Relaxed structures from a DFT study of CF adsorbed on α-cristobalite SiO2(101) with 4.9 single silanols per nm²

They can include metastable forms and reference structures, such as a clean host or a free molecule. Learned potentials proposed many of the starting structures, and made any amorphous part.

A slab (CFH16O64Si32, net moment 1 μB), relaxed in r2SCAN+rVV10 with the first 40 atoms held:
114
Lattice="12.8567 0 0 -2.0524 12.6918 0 0 0 25" pbc="T T F"
H 7.08 2.814 5
H 3.353 5.987 5
H -0.375 9.16 5
H 8.755 12.333 5
H 1.73 0.184 5.474
H 10.859 3.357 5.474
H 7.132 6.53 5.474
H 3.405 9.703 5.474
O 5.86 1.102 6.332
O 2.133 4.275 6.332
O 11.262 7.448 6.332
O 7.535 10.621 6.332
Si 6.589 2.542 6.355
Si 2.862 5.715 6.355
Si -0.866 8.888 6.355
Si 8.264 12.061 6.355
Si 2.254 0.294 6.843
O 9.267 0.518 6.773
Si 11.383 3.467 6.843
O 5.539 3.691 6.773
Si 7.656 6.64 6.843
O 1.812 6.864 6.773
Si 3.929 9.813 6.843
O 10.941 10.037 6.773
O 0 2.816 6.898
O 9.129 5.989 6.898
O 5.402 9.162 6.898
O 1.675 12.335 6.898
Si 5.232 0.017 7.345
O 2.383 1.84 7.29
Si 1.505 3.19 7.345
O 11.512 5.013 7.29
Si 10.634 6.363 7.345
O 7.785 8.186 7.29
Si 6.907 9.536 7.345
O 4.058 11.358 7.29
O 7.806 2.577 7.414
O 4.078 5.75 7.414
O 0.351 8.923 7.414
O 9.48 12.096 7.414
Si 10.78 11.234 7.844
Si 9.108 1.718 7.855
O 10.409 2.675 7.863
Si 5.379 4.892 7.857
O 6.679 5.848 7.863
Si 1.651 8.065 7.855
O 2.952 9.022 7.862
O -0.78 12.198 7.864
O 5.254 0.669 8.819
O 1.476 3.84 8.825
O 10.638 7.036 8.805
O 6.92 10.187 8.82
O 10.596 10.607 9.321
O 8.957 1.139 9.359
O 5.201 4.323 9.361
O 1.468 7.497 9.356
O 1.691 11.756 10.241
Si 4.56 0.462 10.255
O 0.015 2.281 10.35
Si 0.826 3.69 10.29
O 9.2 5.408 10.264
Si 9.969 6.835 10.253
O 5.44 8.566 10.256
Si 6.235 9.977 10.261
O 3.563 1.696 10.558
O -0.168 4.905 10.638
O 8.937 8.04 10.565
O 5.232 11.205 10.574
Si 11.064 10.861 10.847
Si 9.382 1.396 10.905
Si 5.668 4.56 10.899
Si 1.929 7.749 10.892
O -0.326 10.277 11.149
O -1.671 12.456 11.095
O 10.851 0.788 11.236
O 9.508 2.968 11.222
O 7.143 3.974 11.172
O 5.764 6.132 11.246
O 3.392 7.131 11.164
O 2.074 9.328 11.209
O 5.712 0.476 11.392
Si 12.413 1.109 11.351
O 2.022 3.693 11.375
Si 8.694 4.354 11.395
O 11.143 6.925 11.353
Si 4.939 7.511 11.39
O 7.391 10.012 11.394
Si 1.219 10.684 11.37
Si 3.325 2.804 11.717
Si 8.716 9.146 11.731
Si 4.99 12.311 11.736
O 8.306 0.627 11.834
O 4.615 3.768 11.848
Si -0.424 6.038 11.79
O 9.99 10.145 11.818
O 0.861 7.023 11.857
O 1.445 11.35 12.838
O -0.042 1.553 12.917
O 8.944 5.006 12.862
O 5.185 8.18 12.855
H 0.908 1.71 13.106
O 2.891 2.042 13.1
O 8.371 8.428 13.149
O 4.639 11.58 13.146
H 9.867 5.061 13.155
O -0.817 5.399 13.207
H 6.088 8.125 13.194
H 2.346 11.298 13.187
H 3.361 1.237 13.343
H 5.068 10.741 13.345
H 12.138 4.419 13.425
H 8.844 7.625 13.386
C 11.923 2.75 13.925
F 10.778 2.111 14.021

A slab (CFH16O64Si32, net moment 1 μB), relaxed in r2SCAN+rVV10 with the first 40 atoms held:
114
Lattice="12.8567 0 0 -2.0524 12.6918 0 0 0 25" pbc="T T F"
H 7.08 2.814 5
H 3.353 5.987 5
H -0.375 9.16 5
H 8.755 12.333 5
H 1.73 0.184 5.474
H 10.859 3.357 5.474
H 7.132 6.53 5.474
H 3.405 9.703 5.474
O 5.86 1.102 6.332
O 2.133 4.275 6.332
O 11.262 7.448 6.332
O 7.535 10.621 6.332
Si 6.589 2.542 6.355
Si 2.862 5.715 6.355
Si -0.866 8.888 6.355
Si 8.264 12.061 6.355
Si 2.254 0.294 6.843
O 9.267 0.518 6.773
Si 11.383 3.467 6.843
O 5.539 3.691 6.773
Si 7.656 6.64 6.843
O 1.812 6.864 6.773
Si 3.929 9.813 6.843
O 10.941 10.037 6.773
O 0 2.816 6.898
O 9.129 5.989 6.898
O 5.402 9.162 6.898
O 1.675 12.335 6.898
Si 5.232 0.017 7.345
O 2.383 1.84 7.29
Si 1.505 3.19 7.345
O 11.512 5.013 7.29
Si 10.634 6.363 7.345
O 7.785 8.186 7.29
Si 6.907 9.536 7.345
O 4.058 11.358 7.29
O 7.806 2.577 7.414
O 4.078 5.75 7.414
O 0.351 8.923 7.414
O 9.48 12.096 7.414
Si 1.651 8.06 7.844
Si 9.107 1.718 7.857
O 10.407 2.675 7.863
Si 5.378 4.892 7.855
O 6.679 5.849 7.862
O 2.947 9.025 7.865
Si 10.783 11.238 7.855
O -0.773 12.194 7.863
O 5.204 0.667 8.825
O 1.509 3.864 8.804
O 10.646 7.014 8.82
O 6.929 10.188 8.819
O 1.467 7.432 9.32
O 8.929 1.149 9.361
O 5.195 4.322 9.355
O 10.633 10.66 9.36
O 5.42 8.582 10.241
Si 4.554 0.517 10.29
O 0.073 2.233 10.261
Si 0.841 3.661 10.252
O 9.169 5.392 10.258
Si 9.963 6.803 10.263
Si 6.236 9.98 10.255
O 1.692 11.799 10.35
O 3.56 1.732 10.637
O -0.194 4.865 10.564
O 8.96 8.03 10.577
O 5.238 11.214 10.557
Si 1.936 7.685 10.846
Si 9.396 1.386 10.899
Si 5.657 4.575 10.891
Si 11.058 10.915 10.906
O 3.403 7.102 11.147
O 2.057 9.28 11.093
O 10.872 0.801 11.171
O 9.491 2.957 11.248
O 7.12 3.956 11.162
O 5.803 6.154 11.207
O -0.33 10.308 11.237
O -1.672 12.487 11.225
Si 1.233 10.626 11.35
O 5.751 0.521 11.375
Si 12.424 1.181 11.394
O 2.014 3.752 11.351
Si 8.666 4.337 11.391
O 11.121 6.838 11.394
Si 4.947 7.509 11.369
O 7.388 9.995 11.391
Si -0.412 5.97 11.731
Si 8.718 9.139 11.737
Si 5 12.322 11.717
O 8.344 0.591 11.848
Si 3.303 2.864 11.789
O 0.863 6.969 11.817
O 9.982 10.145 11.834
O 4.589 3.849 11.857
O 5.174 8.174 12.838
O -0.183 1.838 12.859
O 8.909 5.004 12.856
O 1.641 11.067 12.915
O -0.757 5.251 13.148
O 8.366 8.41 13.149
H 2.592 11.22 13.102
O 4.565 11.559 13.098
H 0.741 1.889 13.151
O 2.906 2.223 13.204
H 9.813 4.949 13.197
H 6.074 8.121 13.187
H 5.038 10.757 13.345
H 3.015 1.244 13.424
H -0.29 4.441 13.378
H 8.799 7.574 13.351
C 0.764 12.267 13.922
F -0.385 11.635 14.025

A slab (CFH16O64Si32, net moment 1 μB), relaxed in r2SCAN+rVV10 with the first 40 atoms held:
114
Lattice="12.8567 0 0 -2.0524 12.6918 0 0 0 25" pbc="T T F"
H 7.08 2.814 5
H 3.353 5.987 5
H -0.375 9.16 5
H 8.755 12.333 5
H 1.73 0.184 5.474
H 10.859 3.357 5.474
H 7.132 6.53 5.474
H 3.405 9.703 5.474
O 5.86 1.102 6.332
O 2.133 4.275 6.332
O 11.262 7.448 6.332
O 7.535 10.621 6.332
Si 6.589 2.542 6.355
Si 2.862 5.715 6.355
Si -0.866 8.888 6.355
Si 8.264 12.061 6.355
Si 2.254 0.294 6.843
O 9.267 0.518 6.773
Si 11.383 3.467 6.843
O 5.539 3.691 6.773
Si 7.656 6.64 6.843
O 1.812 6.864 6.773
Si 3.929 9.813 6.843
O 10.941 10.037 6.773
O 0 2.816 6.898
O 9.129 5.989 6.898
O 5.402 9.162 6.898
O 1.675 12.335 6.898
Si 5.232 0.017 7.345
O 2.383 1.84 7.29
Si 1.505 3.19 7.345
O 11.512 5.013 7.29
Si 10.634 6.363 7.345
O 7.785 8.186 7.29
Si 6.907 9.536 7.345
O 4.058 11.358 7.29
O 7.806 2.577 7.414
O 4.078 5.75 7.414
O 0.351 8.923 7.414
O 9.48 12.096 7.414
Si 9.107 1.72 7.85
O 10.408 2.676 7.864
Si 5.377 4.892 7.858
O 6.681 5.846 7.864
Si 1.65 8.068 7.859
O 2.956 9.018 7.863
Si 10.775 11.237 7.85
O -0.775 12.188 7.865
O 5.275 0.628 8.84
O 1.523 3.822 8.828
O 10.654 7 8.825
O 6.945 10.174 8.822
O 8.92 1.144 9.348
O 10.525 10.662 9.337
O 5.184 4.341 9.367
O 1.452 7.537 9.374
O 0.073 2.146 10.242
O 9.198 5.325 10.231
O 5.498 8.467 10.205
Si 6.27 9.891 10.249
O 1.735 11.64 10.212
Si 4.583 0.354 10.269
Si 0.86 3.563 10.272
Si 9.981 6.743 10.263
O 3.584 1.578 10.595
O -0.153 4.772 10.617
O 8.957 7.944 10.601
O 5.229 11.086 10.574
Si 9.39 1.353 10.884
Si 5.64 4.522 10.914
Si 1.908 7.732 10.919
Si 11.029 10.845 10.863
O -0.36 10.206 11.018
O 10.857 0.743 11.143
O 7.122 3.933 11.149
O 3.389 7.134 11.142
O 9.489 2.913 11.276
O 5.731 6.081 11.338
O -1.687 12.406 11.256
O 5.725 0.326 11.429
Si 12.41 1.103 11.379
O 2.027 3.565 11.392
Si 8.672 4.301 11.381
O 11.14 6.76 11.39
Si 4.938 7.484 11.378
O 2.008 9.283 11.366
O 7.411 9.929 11.39
Si 1.147 10.655 11.375
Si 5.042 12.213 11.713
O 8.323 0.555 11.807
Si 3.34 2.688 11.752
O 4.603 3.697 11.843
Si -0.395 5.902 11.754
O 0.871 6.902 11.843
Si 8.729 9.063 11.753
O 9.996 10.062 11.834
O -0.217 1.78 12.842
O 8.907 4.997 12.836
O 5.163 8.259 12.802
O 1.19 11.448 12.782
H 4.932 10.452 13.133
H 3.207 0.986 13.19
H 0.684 1.732 13.19
O 3.003 1.931 13.152
H 9.81 4.948 13.179
O -0.758 5.191 13.174
H 6.05 8.184 13.183
O 8.371 8.342 13.166
O 4.901 11.422 13.161
H 8.738 7.466 13.331
H -0.353 4.34 13.368
H 1.992 11.42 13.38
C 3.405 11.707 14.489
F 5.78 0.212 14.852

A slab (CFH16O64Si32, net moment 1 μB), relaxed in r2SCAN+rVV10 with the first 40 atoms held:
114
Lattice="12.8567 0 0 -2.0524 12.6918 0 0 0 25" pbc="T T F"
H 7.08 2.814 5
H 3.353 5.987 5
H -0.375 9.16 5
H 8.755 12.333 5
H 1.73 0.184 5.474
H 10.859 3.357 5.474
H 7.132 6.53 5.474
H 3.405 9.703 5.474
O 5.86 1.102 6.332
O 2.133 4.275 6.332
O 11.262 7.448 6.332
O 7.535 10.621 6.332
Si 6.589 2.542 6.355
Si 2.862 5.715 6.355
Si -0.866 8.888 6.355
Si 8.264 12.061 6.355
Si 2.254 0.294 6.843
O 9.267 0.518 6.773
Si 11.383 3.467 6.843
O 5.539 3.691 6.773
Si 7.656 6.64 6.843
O 1.812 6.864 6.773
Si 3.929 9.813 6.843
O 10.941 10.037 6.773
O 0 2.816 6.898
O 9.129 5.989 6.898
O 5.402 9.162 6.898
O 1.675 12.335 6.898
Si 5.232 0.017 7.345
O 2.383 1.84 7.29
Si 1.505 3.19 7.345
O 11.512 5.013 7.29
Si 10.634 6.363 7.345
O 7.785 8.186 7.29
Si 6.907 9.536 7.345
O 4.058 11.358 7.29
O 7.806 2.577 7.414
O 4.078 5.75 7.414
O 0.351 8.923 7.414
O 9.48 12.096 7.414
Si 10.775 11.237 7.848
Si 9.108 1.719 7.854
O 10.408 2.676 7.863
Si 5.379 4.893 7.853
O 6.68 5.849 7.862
Si 1.649 8.065 7.852
O 2.952 9.021 7.865
O -0.773 12.186 7.867
O 5.237 0.625 8.84
O 1.537 3.828 8.825
O 10.673 7.013 8.818
O 6.923 10.184 8.822
O 1.452 7.489 9.35
O 10.532 10.655 9.334
O 8.938 1.154 9.357
O 5.198 4.331 9.357
O 0.132 2.125 10.24
O 9.22 5.33 10.207
O 5.464 8.529 10.232
Si 4.61 0.424 10.312
Si 0.882 3.561 10.271
Si 10 6.748 10.253
Si 6.264 9.938 10.27
O 1.751 11.71 10.36
O 3.617 1.653 10.634
O -0.161 4.749 10.606
O 8.972 7.944 10.591
O 5.257 11.145 10.634
Si 9.43 1.37 10.889
Si 5.684 4.553 10.888
Si 1.929 7.678 10.885
Si 11.047 10.825 10.856
O -0.343 10.17 11.002
O 10.901 0.757 11.133
O 7.155 3.937 11.128
O 3.408 7.079 11.111
O 9.541 2.936 11.267
O 5.805 6.122 11.259
O 2.03 9.238 11.296
O -1.656 12.381 11.26
O 5.8 0.45 11.403
Si 12.457 1.09 11.377
O 2.034 3.603 11.404
Si 8.702 4.31 11.362
O 11.158 6.757 11.383
Si 4.946 7.484 11.365
O 7.433 9.932 11.387
Si 1.167 10.602 11.38
Si -0.386 5.882 11.742
Si 8.742 9.056 11.747
O 8.383 0.597 11.842
Si 3.374 2.776 11.782
O 4.635 3.789 11.848
O 0.89 6.873 11.831
O 10.02 10.046 11.836
Si 5.069 12.285 11.775
O -0.154 1.761 12.842
O 8.927 5.026 12.812
O 5.12 8.183 12.829
O 1.285 11.265 12.861
H 0.755 1.718 13.173
O 3.045 2.094 13.214
H 9.826 4.969 13.164
O -0.743 5.176 13.167
H 6.02 8.197 13.183
O 8.403 8.318 13.157
O 4.867 11.597 13.234
H -0.351 4.314 13.344
H 8.691 7.402 13.254
H 4.726 10.644 13.25
H 3.72 1.498 13.595
H 0.995 10.741 13.61
C 5.26 0.521 14.598
F 2.953 12.228 15.36

A slab (CFH16O64Si32, net moment 1 μB), relaxed in r2SCAN+rVV10 with the first 40 atoms held:
114
Lattice="12.8567 0 0 -2.0524 12.6918 0 0 0 25" pbc="T T F"
H 7.08 2.814 5
H 3.353 5.987 5
H -0.375 9.16 5
H 8.755 12.333 5
H 1.73 0.184 5.474
H 10.859 3.357 5.474
H 7.132 6.53 5.474
H 3.405 9.703 5.474
O 5.86 1.102 6.332
O 2.133 4.275 6.332
O 11.262 7.448 6.332
O 7.535 10.621 6.332
Si 6.589 2.542 6.355
Si 2.862 5.715 6.355
Si -0.866 8.888 6.355
Si 8.264 12.061 6.355
Si 2.254 0.294 6.843
O 9.267 0.518 6.773
Si 11.383 3.467 6.843
O 5.539 3.691 6.773
Si 7.656 6.64 6.843
O 1.812 6.864 6.773
Si 3.929 9.813 6.843
O 10.941 10.037 6.773
O 0 2.816 6.898
O 9.129 5.989 6.898
O 5.402 9.162 6.898
O 1.675 12.335 6.898
Si 5.232 0.017 7.345
O 2.383 1.84 7.29
Si 1.505 3.19 7.345
O 11.512 5.013 7.29
Si 10.634 6.363 7.345
O 7.785 8.186 7.29
Si 6.907 9.536 7.345
O 4.058 11.358 7.29
O 7.806 2.577 7.414
O 4.078 5.75 7.414
O 0.351 8.923 7.414
O 9.48 12.096 7.414
Si 9.108 1.721 7.849
O 10.408 2.678 7.863
Si 5.378 4.892 7.853
O 6.679 5.849 7.863
Si 1.65 8.065 7.853
O 2.954 9.018 7.864
Si 10.777 11.237 7.853
O -0.775 12.19 7.864
O 5.257 0.628 8.84
O 1.53 3.836 8.821
O 10.657 7.015 8.818
O 6.919 10.17 8.826
O 8.932 1.151 9.349
O 10.553 10.671 9.349
O 5.191 4.322 9.355
O 1.454 7.492 9.352
O 0.096 2.157 10.235
O 9.164 5.377 10.219
Si 4.58 0.384 10.283
Si 0.864 3.583 10.264
Si 9.972 6.78 10.254
O 5.437 8.55 10.277
Si 6.242 9.96 10.27
O 1.706 11.681 10.257
O 3.589 1.62 10.605
O -0.166 4.781 10.598
O 8.965 7.997 10.584
O 5.246 11.192 10.58
Si 9.414 1.398 10.875
Si 5.66 4.534 10.892
Si 1.907 7.697 10.893
Si 11.039 10.864 10.883
O 10.875 0.775 11.143
O 7.134 3.935 11.146
O 3.382 7.09 11.146
O -0.355 10.224 11.082
O 9.534 2.968 11.224
O 5.767 6.107 11.259
O 2.025 9.258 11.285
O -1.674 12.426 11.268
O 5.72 0.37 11.435
Si 12.428 1.127 11.381
O 2.027 3.609 11.387
Si 8.68 4.33 11.364
O 11.128 6.772 11.385
Si 4.925 7.474 11.378
O 7.401 9.969 11.395
Si 1.175 10.632 11.383
Si 3.346 2.742 11.749
Si -0.411 5.904 11.742
Si 8.718 9.1 11.748
O 8.342 0.651 11.826
O 4.611 3.747 11.839
O 0.859 6.901 11.834
O 9.989 10.095 11.845
Si 5.062 12.3 11.764
O -0.194 1.82 12.837
O 8.915 5.012 12.825
O 1.345 11.305 12.85
O 5.124 8.131 12.87
O 8.346 8.354 13.146
H 0.708 1.768 13.184
O 2.991 2.019 13.164
H 9.819 4.963 13.167
O -0.771 5.181 13.156
H 6.037 8.164 13.194
H 3.371 1.15 13.331
H -0.391 4.313 13.326
H 8.734 7.488 13.314
H 2.16 11.044 13.311
C 4.915 11.453 13.388
H 4.278 9.625 13.471
O 3.952 10.54 13.647
F 5.939 11.413 14.264

A slab (CFH16O64Si32, net moment 1 μB), relaxed in r2SCAN+rVV10 with the first 40 atoms held:
114
Lattice="12.8567 0 0 -2.0524 12.6918 0 0 0 25" pbc="T T F"
H 7.08 2.81 5
H 3.35 5.99 5
H -0.38 9.16 5
H 8.76 12.33 5
H 1.73 0.18 5.47
H 10.86 3.36 5.47
H 7.13 6.53 5.47
H 3.4 9.7 5.47
O 5.86 1.1 6.33
O 2.13 4.28 6.33
O 11.26 7.45 6.33
O 7.54 10.62 6.33
Si 6.59 2.54 6.36
Si 2.86 5.72 6.36
Si -0.87 8.89 6.36
Si 8.26 12.06 6.36
Si 2.25 0.29 6.84
O 9.27 0.52 6.77
Si 11.38 3.47 6.84
O 5.54 3.69 6.77
Si 7.66 6.64 6.84
O 1.81 6.86 6.77
Si 3.93 9.81 6.84
O 10.94 10.04 6.77
O 0 2.82 6.9
O 9.13 5.99 6.9
O 5.4 9.16 6.9
O 1.68 12.34 6.9
Si 5.23 0.02 7.34
O 2.38 1.84 7.29
Si 1.5 3.19 7.34
O 11.51 5.01 7.29
Si 10.63 6.36 7.34
O 7.78 8.19 7.29
Si 6.91 9.54 7.34
O 4.06 11.36 7.29
O 7.81 2.58 7.41
O 4.08 5.75 7.41
O 0.35 8.92 7.41
O 9.48 12.1 7.41
Si 5.379 4.891 7.85
Si 9.106 1.718 7.851
O 10.407 2.675 7.861
O 6.682 5.846 7.859
Si 1.649 8.063 7.851
O 2.952 9.016 7.86
Si 10.776 11.24 7.851
O -0.774 12.19 7.862
O 5.257 0.667 8.817
O 1.533 3.837 8.816
O 10.641 6.997 8.823
O 6.924 10.181 8.82
O 8.916 1.136 9.345
O 5.187 4.316 9.348
O 1.457 7.5 9.355
O 10.579 10.679 9.351
O 0.042 2.195 10.222
Si 0.847 3.601 10.25
O 5.459 8.528 10.246
O 1.759 11.688 10.232
Si 4.58 0.422 10.255
O 9.159 5.371 10.26
Si 9.968 6.775 10.27
Si 6.248 9.944 10.261
O 3.554 1.625 10.582
O -0.156 4.824 10.57
O 8.98 8.006 10.606
O 5.235 11.158 10.59
Si 9.381 1.363 10.882
Si 5.647 4.528 10.888
Si 1.925 7.715 10.891
Si 11.061 10.906 10.883
O 10.853 0.761 11.144
O 7.115 3.919 11.15
O 3.394 7.107 11.148
O -0.323 10.303 11.112
O 9.497 2.934 11.231
O 5.762 6.096 11.254
O 2.036 9.276 11.281
O -1.674 12.474 11.252
O 5.738 0.455 11.386
Si 12.397 1.156 11.368
O 1.998 3.607 11.387
Si 8.661 4.306 11.385
O 11.132 6.776 11.394
Si 4.945 7.48 11.38
O 7.405 9.968 11.392
Si 1.22 10.666 11.38
Si 3.32 2.741 11.736
Si -0.404 5.915 11.743
Si 5.004 12.279 11.739
O 8.328 0.582 11.831
O 4.586 3.744 11.828
O 0.869 6.923 11.842
Si 8.742 9.131 11.75
O 10.005 10.135 11.834
O -0.226 1.857 12.823
O 5.178 8.155 12.846
O 1.454 11.378 12.829
O 8.89 4.947 12.861
O 2.97 2.007 13.147
O -0.72 5.149 13.144
H 0.676 1.803 13.167
H -0.402 4.243 13.235
H 9.797 4.925 13.194
H 6.079 8.096 13.192
O 8.39 8.437 13.179
H 2.359 11.333 13.167
O 4.646 11.556 13.154
H 3.324 1.121 13.286
H 5.048 10.7 13.335
H 8.936 7.704 13.476
C -0.034 8.366 13.804
F 0.917 8.07 14.604

A slab (CFH16O64Si32, net moment 1 μB), relaxed in r2SCAN+rVV10 with the first 40 atoms held:
114
Lattice="12.8567 0 0 -2.0524 12.6918 0 0 0 25" pbc="T T F"
H 7.08 2.814 5
H 3.353 5.987 5
H -0.375 9.16 5
H 8.755 12.333 5
H 1.73 0.184 5.474
H 10.859 3.357 5.474
H 7.132 6.53 5.474
H 3.405 9.703 5.474
O 5.86 1.102 6.332
O 2.133 4.275 6.332
O 11.262 7.448 6.332
O 7.535 10.621 6.332
Si 6.589 2.542 6.355
Si 2.862 5.715 6.355
Si -0.866 8.888 6.355
Si 8.264 12.061 6.355
Si 2.254 0.294 6.843
O 9.267 0.518 6.773
Si 11.383 3.467 6.843
O 5.539 3.691 6.773
Si 7.656 6.64 6.843
O 1.812 6.864 6.773
Si 3.929 9.813 6.843
O 10.941 10.037 6.773
O 0 2.816 6.898
O 9.129 5.989 6.898
O 5.402 9.162 6.898
O 1.675 12.335 6.898
Si 5.232 0.017 7.345
O 2.383 1.84 7.29
Si 1.505 3.19 7.345
O 11.512 5.013 7.29
Si 10.634 6.363 7.345
O 7.785 8.186 7.29
Si 6.907 9.536 7.345
O 4.058 11.358 7.29
O 7.806 2.577 7.414
O 4.078 5.75 7.414
O 0.351 8.923 7.414
O 9.48 12.096 7.414
Si 9.108 1.72 7.849
O 10.408 2.677 7.863
Si 5.378 4.892 7.853
O 6.679 5.849 7.864
Si 1.65 8.065 7.852
O 2.954 9.018 7.865
Si 10.778 11.237 7.853
O -0.774 12.19 7.864
O 5.257 0.638 8.833
O 1.534 3.837 8.821
O 10.664 7.012 8.819
O 6.903 10.178 8.826
O 8.931 1.148 9.349
O 1.454 7.487 9.349
O 10.562 10.667 9.348
O 5.191 4.318 9.353
O 0.111 2.149 10.232
O 9.182 5.362 10.218
Si 4.595 0.392 10.28
Si 0.872 3.578 10.264
Si 9.984 6.768 10.256
O 5.465 8.526 10.271
Si 6.251 9.947 10.279
O 1.741 11.677 10.265
O 3.586 1.612 10.605
O -0.161 4.772 10.602
O 8.975 7.98 10.588
O 5.233 11.149 10.638
Si 9.424 1.385 10.874
Si 5.67 4.518 10.889
Si 1.92 7.686 10.887
Si 11.059 10.858 10.879
O 10.888 0.763 11.124
O 7.146 3.918 11.129
O 3.395 7.074 11.127
O -0.329 10.226 11.071
O 9.546 2.954 11.229
O 5.78 6.088 11.265
O 2.045 9.246 11.281
O -1.66 12.419 11.268
O 5.755 0.41 11.41
Si 12.438 1.118 11.374
O 2.037 3.608 11.387
Si 8.69 4.315 11.36
O 11.142 6.766 11.386
Si 4.937 7.455 11.368
O 7.428 9.964 11.384
Si 1.202 10.623 11.381
Si 3.351 2.735 11.749
Si -0.399 5.897 11.746
Si 8.739 9.091 11.746
O 8.364 0.631 11.83
O 4.624 3.731 11.838
O 0.874 6.892 11.832
O 10.016 10.079 11.842
Si 5.066 12.298 11.781
O -0.192 1.812 12.831
O 8.914 5 12.822
O 5.128 8.118 12.86
O 1.379 11.287 12.852
O 8.364 8.356 13.149
H 0.707 1.757 13.184
O 2.992 2.016 13.165
H 9.813 4.944 13.175
O -0.755 5.179 13.162
H 6.04 8.143 13.19
H 3.385 1.154 13.343
H -0.373 4.311 13.334
H 8.752 7.492 13.324
H 2.174 10.991 13.328
H 4.337 9.613 13.408
C 4.905 11.468 13.411
O 3.993 10.5 13.666
F 5.4 12.019 14.536
